Relaxed surfaces of SnTe2Ge (P21/m)

Miller indices refer to the conventional cell with roughly a = 12.0 Å, b = 4.3 Å, c = 4.7 Å, beta = 90.3°. A slab's termination, or an adsorbate's site, needn't be the most stable one. Unless it was free, the lattice is the bulk crystal's, which may come from another functional.

A (100) slab (2 Ge, 2 Sn and 4 Te atoms), relaxed in r2SCAN+rVV10:
8
Lattice="4.2682 0 0 0 4.7387 0 0 0 23.3984" pbc="T T F"
Sn 1.067 0.396 7.194
Te 3.201 2.442 7.378
Ge 3.201 2.864 10.086
Te 1.067 4.7 10.061
Ge 1.067 1.691 13.313
Te 3.201 4.593 13.337
Te 1.067 2.113 16.02
Sn 3.201 4.158 16.205

A (21-1) slab (8 Ge, 8 Sn and 16 Te atoms), relaxed in r2SCAN+rVV10 with the first 12 atoms held:
32
Lattice="6.3776 0 0 0.5273 13.5248 0 0 0 25.426" pbc="T T F"
Sn 4.485 13.22 11.044
Te 6.011 3.418 11.198
Te 1.559 13.024 11.411
Sn 3.085 3.222 11.566
Ge 1.231 10.476 12.398
Te 4.828 10.784 12.654
Te 6.262 7.116 12.772
Ge 3.482 7.424 13.028
Sn 1.101 1.153 13.86
Te 3.154 4.876 14.015
Te 4.552 0.957 14.228
Sn 0.228 4.68 14.382
Te 5.895 4.43 7.311
Ge 3.114 4.369 7.596
Te 2.809 1.85 8.505
Te 4.684 11.468 8.606
Sn 1.18 11.982 8.585
Sn 6.279 1.898 8.662
Ge 6.348 5.737 9.778
Te 1.594 9.383 9.88
Te 2.771 5.698 10.007
Ge 4.35 9.325 10.279
Ge 0.363 8.574 15.147
Te 1.942 12.202 15.419
Te 3.119 8.517 15.546
Ge 4.743 12.163 15.648
Sn 4.284 2.477 16.763
Sn 3.532 5.918 16.841
Te 6.406 6.432 16.82
Te 1.376 2.525 16.921
Ge 1.071 0.006 17.83
Te 5.195 13.47 18.115

A (211) slab (8 Ge, 8 Sn and 16 Te atoms), relaxed in r2SCAN+rVV10 with the first 12 atoms held:
32
Lattice="6.3776 0 0 -0.8017 13.6402 0 0 0 25.1253" pbc="T T F"
Ge 4.087 4.182 10.853
Te 6.262 0.475 11.082
Te 1.307 4.144 11.251
Ge 3.482 0.437 11.48
Te 4.415 6.433 12.4
Sn 0.964 6.848 12.355
Te -0.504 10.323 12.725
Sn 2.947 9.908 12.77
Ge 1.231 2.678 13.645
Te 2.604 12.612 13.874
Te 4.828 2.641 14.043
Ge -0.176 12.574 14.272
Te 5.508 13.283 7.113
Sn 2.582 13.067 7.343
Te 4.463 5.576 8.477
Ge 0.251 1.848 8.689
Te 2.987 1.916 8.682
Ge 0.808 5.3 8.677
Te 1.2 7.872 9.494
Sn -0.623 11.598 9.62
Sn 4.117 8.097 9.923
Te 2.371 11.739 10.014
Te 1.541 5.017 15.112
Sn -0.205 8.659 15.202
Sn 4.534 5.158 15.505
Te 2.711 8.884 15.631
Te 1.726 1.2 16.444
Ge 4.462 1.268 16.437
Ge 3.103 11.456 16.448
Te -0.552 11.18 16.648
Sn 1.329 3.689 17.782
Te 4.781 3.473 18.012

A (101) slab (6 Ge, 6 Sn and 12 Te atoms), relaxed in r2SCAN+rVV10:
24
Lattice="4.2682 0 0 0 12.98 0 0 0 27.547" pbc="T T F"
Ge 3.201 9.35 8.034
Sn 1.067 1.079 8.145
Te 1.067 4.179 8.385
Te 1.067 10.795 9.054
Te 3.201 1.054 10.148
Te 3.201 7.513 10.151
Sn 3.201 4.36 10.365
Ge 3.201 11.619 11.589
Ge 1.067 8.47 11.709
Sn 1.067 2.437 12.525
Te 1.067 6.081 13.063
Te 1.067 12.528 13.187
Te 3.201 9.439 14.36
Te 3.201 2.906 14.484
Sn 3.201 6.55 15.022
Ge 3.201 0.517 15.838
Ge 1.067 10.348 15.958
Sn 1.067 4.627 17.182
Te 1.067 1.474 17.396
Te 1.067 7.933 17.399
Te 3.201 11.172 18.493
Te 3.201 4.808 19.162
Sn 3.201 7.908 19.402
Ge 1.067 12.617 19.513

A (100) slab (2 Ge, 2 Sn and 4 Te atoms), relaxed in r2SCAN+rVV10:
8
Lattice="4.2682 0 0 0 4.7387 0 0 0 23.2903" pbc="T T F"
Ge 1.067 1.767 7.224
Te 3.201 4.667 7.205
Te 1.067 2.173 9.911
Sn 3.201 4.209 10.1
Sn 1.067 0.16 13.19
Te 3.201 2.197 13.379
Ge 3.201 2.602 16.066
Te 1.067 4.441 16.085

A (20-1) slab (6 Ge, 6 Sn and 12 Te atoms), relaxed in r2SCAN+rVV10 with the first 8 atoms held:
24
Lattice="4.2682 0 0 0 15.1855 0 0 0 23.8079" pbc="T T F"
Te 3.201 3.386 10.888
Te 1.067 15.163 11.109
Sn 1.067 10.913 11.315
Ge 3.201 6.99 11.386
Ge 1.067 2.395 12.422
Sn 3.201 13.658 12.493
Te 3.201 9.408 12.699
Te 1.067 6 12.92
Te 3.201 6.217 7.091
Te 1.067 2.964 7.179
Ge 3.201 8.926 7.701
Sn 1.067 14.053 8.319
Sn 3.201 1.576 8.609
Ge 1.067 5.285 8.64
Te 3.201 12.192 8.944
Te 1.067 8.615 9.461
Te 3.201 0.771 14.347
Te 1.067 12.38 14.864
Ge 3.201 4.101 15.168
Sn 1.067 7.81 15.199
Sn 3.201 10.518 15.489
Ge 1.067 0.46 16.107
Te 3.201 6.422 16.629
Te 1.067 3.168 16.717

A (011) slab (8 Ge, 8 Sn and 16 Te atoms), relaxed in r2SCAN+rVV10 with the first 12 atoms held:
32
Lattice="6.3776 0 0 -0.1372 12.0107 0 0 0 26.0897" pbc="T T F"
Te 4.415 10.165 10.634
Te 1.307 7.604 10.681
Te 6.262 4.276 12.237
Te 3.154 1.716 12.284
Sn 0.228 1.37 12.517
Ge 3.482 4.428 12.607
Ge 1.231 7.419 13.483
Sn 4.485 10.478 13.573
Te 1.559 10.132 13.806
Te 4.828 7.571 13.852
Te 3.406 4.244 15.409
Te 0.298 1.683 15.455
Te 1.19 10.113 7.428
Te 4.465 7.573 7.641
Sn 4.087 10.477 7.655
Ge 0.814 7.452 7.882
Te 6.276 1.634 9.125
Sn 3.387 1.58 9.334
Te 2.942 4.408 9.376
Ge 0.219 4.292 9.484
Ge 4.089 7.36 10.399
Sn 1.006 10.613 10.377
Sn 3.707 1.235 15.713
Ge 0.624 4.488 15.691
Ge 4.493 7.555 16.606
Te 1.771 7.44 16.714
Sn 1.326 10.268 16.756
Te 4.814 10.214 16.965
Ge 3.898 4.396 18.208
Sn 0.626 1.371 18.435
Te 0.248 4.274 18.448
Te 3.523 1.735 18.662

A (10-1) slab (6 Ge, 6 Sn and 12 Te atoms), relaxed in r2SCAN+rVV10:
24
Lattice="4.2682 0 0 0 12.8445 0 0 0 27.8991" pbc="T T F"
Sn 1.067 11.92 7.795
Ge 3.201 6.711 8.597
Te 3.201 3.917 8.819
Te 3.201 10.244 8.824
Te 1.067 0.874 10.194
Te 1.067 6.909 10.374
Ge 1.067 3.668 10.6
Sn 1.067 9.668 11.473
Sn 3.201 12.578 11.914
Ge 3.201 5.983 12.851
Te 3.201 2.321 13.3
Te 3.201 8.694 13.332
Te 1.067 5.483 14.599
Te 1.067 11.954 14.567
Ge 1.067 1.821 15.048
Sn 1.067 8.07 15.985
Sn 3.201 10.98 16.426
Ge 3.201 4.136 17.299
Te 3.201 0.895 17.525
Te 3.201 6.93 17.706
Te 1.067 3.887 19.08
Te 1.067 10.405 19.075
Ge 1.067 1.093 19.302
Sn 3.201 8.728 20.104

A (111) slab (8 Ge, 8 Sn and 16 Te atoms), relaxed in r2SCAN+rVV10 with the first 16 atoms held:
32
Lattice="6.3776 0 0 2.7194 12.4538 0 0 0 24.9056" pbc="T T F"
Ge 4.087 5.883 10.198
Te 1.307 5.936 10.595
Te 5.874 12.288 10.646
Sn 2.947 11.894 10.783
Sn 7.341 8.818 11.064
Te 4.415 8.425 11.202
Te 6.262 2.322 11.253
Ge 3.482 2.375 11.649
Ge 1.231 5.044 13.257
Te 4.828 5.097 13.653
Te 3.017 11.449 13.704
Sn 6.468 11.055 13.841
Sn 4.485 7.979 14.123
Te 3.406 1.483 14.311
Te 7.936 7.585 14.26
Ge 0.626 1.536 14.707
Te 6.288 0.58 7.639
Te 4.444 6.761 7.591
Sn 3.388 0.473 7.755
Ge 7.167 6.51 7.841
Te 7.555 9.211 8.08
Sn 4.062 9.57 8.376
Ge 6.596 3.074 8.599
Te 2.96 3.196 8.6
Te 1.753 4.223 16.305
Ge 4.495 4.345 16.307
Sn 3.37 10.303 16.53
Te 6.255 10.662 16.826
Ge 3.924 0.909 17.064
Sn 7.702 6.947 17.15
Te 0.269 0.658 17.315
Te 4.802 6.84 17.267

A (211) slab (8 Ge, 8 Sn and 16 Te atoms), relaxed in r2SCAN+rVV10 with the first 12 atoms held:
32
Lattice="6.3776 0 0 -0.8017 13.6402 0 0 0 26.0763" pbc="T T F"
Sn 0.964 6.848 11.434
Te 4.415 6.433 11.48
Sn 2.947 9.908 11.85
Te -0.504 10.323 11.804
Ge 1.231 2.678 12.725
Te 2.604 12.612 12.954
Te 4.828 2.641 13.123
Ge -0.176 12.574 13.352
Sn 4.485 5.344 14.227
Te 1.559 4.93 14.272
Sn 0.091 8.405 14.642
Te 3.017 8.819 14.597
Te 4.47 5.517 7.581
Ge 0.853 5.533 7.685
Te 1.17 8.044 8.648
Sn 4.077 8.102 8.915
Te 2.677 11.713 9.047
Sn -0.216 11.606 9.149
Ge 4.099 4.128 9.992
Te 1.307 4.196 10.102
Ge 3.763 0.303 10.549
Te 0.142 0.392 10.69
Te 1.714 1.221 15.386
Ge 4.471 1.31 15.527
Te -0.252 11.057 15.975
Ge 3.333 11.124 16.084
Sn 1.271 3.647 16.927
Te 4.755 3.539 17.03
Sn 3.356 7.151 17.161
Te -0.116 7.208 17.428
Ge 0.202 9.72 18.391
Te 2.962 9.736 18.495

A (11-1) slab (8 Ge, 8 Sn and 16 Te atoms), relaxed in r2SCAN+rVV10 with the first 16 atoms held:
32
Lattice="6.3776 0 0 -2.9937 12.3907 0 0 0 24.8125" pbc="T T F"
Sn -1.893 12.293 10.214
Te -0.115 5.956 10.51
Te 1.559 12.018 10.528
Ge 3.482 6.198 10.829
Ge 1.231 9.313 10.91
Te 3.154 3.493 11.211
Te -1.549 9.555 11.228
Sn 0.228 3.218 11.525
Sn 4.622 0.682 13.288
Te 1.696 0.408 13.602
Te 3.406 6.737 13.584
Ge 0.626 6.978 13.903
Ge -1.626 10.093 13.984
Te 0.298 4.273 14.285
Te 1.972 10.335 14.302
Sn 3.749 3.998 14.599
Te -1.728 11.186 7.427
Sn 1.155 11.73 7.541
Te 2.96 5.364 7.7
Ge 0.22 5.27 7.836
Te -0.088 2.609 8.232
Te 1.551 8.857 8.198
Sn 3.38 2.634 8.379
Ge -2.099 8.71 8.498
Ge 3.956 7.582 16.314
Sn 1.47 1.266 16.434
Te 4.938 1.292 16.58
Te 0.306 7.434 16.614
Ge 1.637 11.022 16.977
Te -1.103 10.927 17.112
Sn 0.702 4.562 17.271
Te 3.584 5.105 17.385
